Relaxed structures from a DFT study of CH2C adsorbed on Si-terminated ZrSi2(021) (axes c < a < b)

They can include metastable forms and reference structures, such as a clean host or a free molecule. Learned potentials proposed many of the starting structures, and made any amorphous part.

A slab (C2H2Si36Zr18), relaxed in rev-vdW-DF2 with the first 30 atoms held:
58
Lattice="9.9472 0 0 -3.7619 9.2084 0 0 0 25" pbc="T T F"
Si 2.498 0.55 6
Si 4.559 3.619 6
Si 6.621 6.689 6
Si 7.399 1.712 6.352
Si -0.487 4.781 6.352
Si 1.575 7.851 6.352
Zr 9.669 0.187 7.045
Zr 1.783 3.256 7.045
Zr 3.845 6.326 7.045
Zr 4.782 1.242 7.301
Zr 6.844 4.311 7.301
Zr -1.041 7.381 7.301
Si -0.833 2.787 7.994
Si 1.229 5.856 7.994
Si 3.291 8.926 7.994
Si 2.007 0.879 8.345
Si 4.068 3.949 8.345
Si 6.13 7.018 8.345
Si 5.917 2.707 9.291
Si -1.969 5.777 9.291
Si 0.093 8.846 9.291
Si 8.756 0.8 9.642
Si 0.871 3.869 9.642
Si 2.932 6.939 9.642
Zr 3.141 2.345 10.335
Zr 5.202 5.414 10.335
Zr -2.683 8.484 10.335
Zr 6.14 0.33 10.591
Zr 8.202 3.4 10.591
Zr 0.316 6.469 10.591
Si 0.518 1.888 11.277
Si 2.571 4.953 11.271
Si 4.64 8.022 11.273
Si 5.403 3.051 11.675
Si -2.478 6.124 11.656
Si -0.427 9.189 11.652
Si 7.23 1.829 12.612
Si -0.665 4.89 12.607
Si 1.41 7.971 12.595
Si -3.546 9.092 12.942
Si 2.26 2.954 13.011
Si 4.287 5.996 12.993
Zr 4.518 1.384 13.625
Zr 6.611 4.482 13.648
Zr -1.257 7.536 13.624
Zr -0.405 2.446 13.91
Zr 1.65 5.574 13.88
Zr 3.787 8.665 13.896
Si 5.966 7.117 14.417
Si 1.851 0.995 14.483
Si 3.855 4.104 14.539
Si -0.873 5.012 14.946
Si 1.229 8.129 14.933
Si 6.847 2.047 15.029
C 8.396 1.132 15.437
C 8.66 0.036 16.236
H 5.933 8.96 16.457
H 4.148 8.774 16.888

A slab (C2H2Si36Zr18), relaxed in rev-vdW-DF2 with the first 30 atoms held:
58
Lattice="9.9472 0 0 -3.7619 9.2084 0 0 0 25" pbc="T T F"
Si 2.498 0.55 6
Si 4.559 3.619 6
Si 6.621 6.689 6
Si 7.399 1.712 6.352
Si -0.487 4.781 6.352
Si 1.575 7.851 6.352
Zr 9.669 0.187 7.045
Zr 1.783 3.256 7.045
Zr 3.845 6.326 7.045
Zr 4.782 1.242 7.301
Zr 6.844 4.311 7.301
Zr -1.041 7.381 7.301
Si -0.833 2.787 7.994
Si 1.229 5.856 7.994
Si 3.291 8.926 7.994
Si 2.007 0.879 8.345
Si 4.068 3.949 8.345
Si 6.13 7.018 8.345
Si 5.917 2.707 9.291
Si -1.969 5.777 9.291
Si 0.093 8.846 9.291
Si 8.756 0.8 9.642
Si 0.871 3.869 9.642
Si 2.932 6.939 9.642
Zr 3.141 2.345 10.335
Zr 5.202 5.414 10.335
Zr -2.683 8.484 10.335
Zr 6.14 0.33 10.591
Zr 8.202 3.4 10.591
Zr 0.316 6.469 10.591
Si 0.518 1.879 11.294
Si 2.57 4.962 11.27
Si 4.626 8.022 11.27
Si 5.405 3.071 11.641
Si 7.448 6.113 11.641
Si -0.386 9.168 11.634
Si 7.222 1.834 12.581
Si -0.667 4.899 12.581
Si 1.411 7.961 12.626
Si 2.272 2.987 13.005
Si 4.309 6.015 13.007
Si -3.605 9.045 13.005
Zr 4.57 1.413 13.617
Zr -1.28 7.513 13.618
Zr 6.601 4.475 13.65
Zr -0.432 2.517 13.811
Zr 1.646 5.557 13.864
Zr 3.726 8.652 13.864
Si 1.859 0.979 14.414
Si 3.885 4.115 14.534
Si 5.907 7.125 14.535
Si 7.022 1.979 14.925
Si -0.876 5.029 14.925
Si 1.127 8.152 15.025
C -0.43 9.197 15.169
C 2.446 0.584 16.219
H 2.824 1.437 16.798
H -1.965 9.121 16.796

A slab (C2H2Si36Zr18), relaxed in rev-vdW-DF2 with the first 30 atoms held:
58
Lattice="9.9472 0 0 -3.7619 9.2084 0 0 0 25" pbc="T T F"
Si 2.498 0.55 6
Si 4.559 3.619 6
Si 6.621 6.689 6
Si 7.399 1.712 6.352
Si -0.487 4.781 6.352
Si 1.575 7.851 6.352
Zr 9.669 0.187 7.045
Zr 1.783 3.256 7.045
Zr 3.845 6.326 7.045
Zr 4.782 1.242 7.301
Zr 6.844 4.311 7.301
Zr -1.041 7.381 7.301
Si -0.833 2.787 7.994
Si 1.229 5.856 7.994
Si 3.291 8.926 7.994
Si 2.007 0.879 8.345
Si 4.068 3.949 8.345
Si 6.13 7.018 8.345
Si 5.917 2.707 9.291
Si -1.969 5.777 9.291
Si 0.093 8.846 9.291
Si 8.756 0.8 9.642
Si 0.871 3.869 9.642
Si 2.932 6.939 9.642
Zr 3.141 2.345 10.335
Zr 5.202 5.414 10.335
Zr -2.683 8.484 10.335
Zr 6.14 0.33 10.591
Zr 8.202 3.4 10.591
Zr 0.316 6.469 10.591
Si 0.522 1.876 11.309
Si 2.57 4.946 11.283
Si 4.64 8.028 11.283
Si 5.404 3.055 11.651
Si -2.484 6.12 11.651
Si -0.406 9.181 11.657
Si 7.229 1.829 12.598
Si -0.659 4.893 12.598
Si 1.418 7.956 12.585
Si 2.255 2.936 12.998
Si 4.303 6.018 12.984
Si -3.566 9.079 12.997
Zr 6.609 4.47 13.636
Zr 4.538 1.398 13.655
Zr -1.278 7.547 13.655
Zr -0.406 2.499 13.894
Zr 1.65 5.587 13.878
Zr 3.7 8.637 13.878
Si 3.889 4.119 14.503
Si 5.904 7.12 14.503
Si 1.79 1.025 14.639
Si 7.012 1.967 14.942
Si -0.869 5.042 14.942
Si 1.189 8.111 15.131
C 3.267 0.033 15.182
C 0.083 8.852 16.522
H 4.289 0.445 17.127
H -0.492 8.134 17.125

A slab (C2H2Si36Zr18), relaxed in rev-vdW-DF2 with the first 30 atoms held:
58
Lattice="9.9472 0 0 -3.7619 9.2084 0 0 0 25" pbc="T T F"
Si 2.498 0.55 6
Si 4.559 3.619 6
Si 6.621 6.689 6
Si 7.399 1.712 6.352
Si -0.487 4.781 6.352
Si 1.575 7.851 6.352
Zr 9.669 0.187 7.045
Zr 1.783 3.256 7.045
Zr 3.845 6.326 7.045
Zr 4.782 1.242 7.301
Zr 6.844 4.311 7.301
Zr -1.041 7.381 7.301
Si -0.833 2.787 7.994
Si 1.229 5.856 7.994
Si 3.291 8.926 7.994
Si 2.007 0.879 8.345
Si 4.068 3.949 8.345
Si 6.13 7.018 8.345
Si 5.917 2.707 9.291
Si -1.969 5.777 9.291
Si 0.093 8.846 9.291
Si 8.756 0.8 9.642
Si 0.871 3.869 9.642
Si 2.932 6.939 9.642
Zr 3.141 2.345 10.335
Zr 5.202 5.414 10.335
Zr -2.683 8.484 10.335
Zr 6.14 0.33 10.591
Zr 8.202 3.4 10.591
Zr 0.316 6.469 10.591
Si 0.512 1.887 11.28
Si 2.587 4.938 11.315
Si 4.64 8.04 11.274
Si -0.435 9.184 11.648
Si 5.398 3.056 11.657
Si -2.483 6.142 11.652
Si 7.225 1.83 12.599
Si -0.662 4.908 12.59
Si 1.396 7.957 12.59
Si 2.262 2.922 13.022
Si 4.357 6.042 12.985
Si -3.588 9.095 12.983
Zr 4.531 1.362 13.625
Zr 6.616 4.478 13.62
Zr -1.285 7.545 13.647
Zr -0.405 2.512 13.858
Zr 1.659 5.564 13.901
Zr 3.71 8.647 13.875
Si 1.782 0.981 14.533
Si 3.951 4.162 14.49
Si 5.945 7.202 14.534
Si -0.868 5.052 14.931
Si 1.189 8.107 14.927
Si 6.998 2.058 14.965
C 5.264 2.972 15.325
C 4.546 2.146 16.21
H 3.548 2.415 16.571
H 5.032 1.327 16.75
